Relaxed structures: InAs0.0625P0.9375/In0.625Al0.375P0.6875Sb0.3125 on InAs(001)

Each layer is strained to the substrate's lattice, and an alloy is one quasirandom cell.

Bulk In0.625Al0.375P0.6875Sb0.3125, strained in its (001) plane (6 Al, 10 In, 11 P and 5 Sb atoms), relaxed in r2SCAN+rVV10:
32
Lattice="8.6069 0 0 0 8.6069 0 0 0 11.4797" pbc="T T T"
Al 8.606 4.295 0.744
Al 8.59 8.603 0.746
In 4.32 0.09 0.762
Al 4.306 4.191 0.827
P 2.147 4.273 1.948
P 6.461 4.275 1.943
P 6.569 0.033 2.046
P 2.038 0.031 2.058
In 6.391 6.432 3.343
In 2.226 6.411 3.384
In 2.106 2.214 3.511
In 6.487 2.189 3.468
P 4.332 6.428 4.843
P 4.322 2.177 4.897
P 8.568 2.315 4.978
Sb 8.587 6.354 5.007
In 4.319 8.58 6.259
In 8.602 0.186 6.354
In 4.433 4.329 6.383
Al 8.451 4.157 6.475
Sb 2.052 4.336 7.905
P 6.565 4.335 7.932
Sb 2.164 8.567 8.029
Sb 6.452 8.55 8.04
Al 6.659 6.266 9.388
In 6.485 2.296 9.545
Al 1.936 6.41 9.518
In 2.144 2.199 9.657
Sb 4.321 6.322 10.748
P 8.572 6.414 10.914
P 4.336 2.285 10.959
P 8.591 2.165 11.063

A superlattice of the two layers (9 Al, 2 As, 39 In, 40 P and 6 Sb atoms), relaxed in r2SCAN:
96
Lattice="8.6069 0 0 0 8.6069 0 0 0 34.2775" pbc="T T T"
In 4.346 0.005 0.53
In 4.305 4.276 0.559
In 8.561 0.113 0.694
In 0.006 4.165 0.757
As 2.193 0.019 2.082
P 6.411 0.021 2.089
P 2.203 4.268 2.091
P 6.41 4.27 2.086
In 2.164 6.409 3.528
In 6.443 6.447 3.495
In 6.413 2.149 3.55
In 2.195 2.183 3.586
P 8.6 2.156 4.945
P 8.599 6.445 4.931
P 4.312 2.154 5.028
P 4.311 6.446 4.96
In 4.308 4.317 6.416
In 8.601 4.304 6.382
In 0 8.602 6.369
In 4.303 8.589 6.403
P 2.144 4.31 7.823
P 6.462 4.31 7.82
P 2.145 8.604 7.816
P 6.461 8.604 7.813
In 2.151 2.151 9.248
In 6.454 2.156 9.234
In 6.456 6.455 9.24
In 2.15 6.461 9.254
P 4.31 2.162 10.675
P 8.598 2.157 10.665
P 4.311 6.457 10.675
P 8.598 6.465 10.663
In 4.346 0.006 12.097
In 8.562 0.004 12.087
In 4.308 4.312 12.12
In 8.598 4.316 12.081
P 2.127 4.323 13.515
P 6.476 4.321 13.533
As 2.145 0.004 13.562
P 6.46 0.004 13.571
In 2.111 2.225 14.991
In 6.491 2.18 14.971
In 2.125 6.406 15.023
In 6.476 6.449 15.001
P 4.303 2.277 16.335
P 4.303 6.368 16.405
P 8.603 2.168 16.483
P 8.602 6.467 16.506
Al 4.307 4.29 17.622
Al 0.008 0.023 17.709
In 4.279 0.053 17.657
Al 8.598 4.309 17.673
P 2.174 4.29 18.828
P 6.428 4.289 18.824
P 6.542 0.05 18.941
P 2.05 0.048 19.015
In 6.381 6.442 20.244
In 2.231 6.406 20.304
In 2.138 2.245 20.429
In 6.452 2.206 20.371
P 4.334 6.432 21.774
P 4.325 2.189 21.85
P 8.563 2.327 21.872
Sb 8.58 6.358 21.915
In 4.318 8.58 23.203
In 8.602 0.195 23.27
In 4.435 4.341 23.331
Al 8.45 4.161 23.391
Sb 2.044 4.333 24.845
P 6.575 4.334 24.868
Sb 6.462 8.549 24.981
Sb 2.154 8.564 24.973
Al 6.664 6.258 26.335
In 6.492 2.3 26.492
Al 1.935 6.402 26.47
In 2.139 2.196 26.612
Sb 4.327 6.299 27.705
P 4.341 2.29 27.91
P 8.571 6.398 27.872
P 8.587 2.161 28.033
In 4.342 0.083 29.177
Al 0.001 4.289 29.214
Al 8.581 8.585 29.189
Al 4.307 4.177 29.294
P 2.149 4.259 30.441
P 6.464 4.26 30.436
P 2.058 0.009 30.45
P 6.564 0.009 30.512
In 2.26 6.438 31.839
In 6.357 6.416 31.847
In 2.107 2.139 31.956
In 6.505 2.163 31.963
P 4.308 2.144 33.35
Sb 0.004 6.421 33.441
P 4.31 6.44 33.378
P 0 2.161 33.456
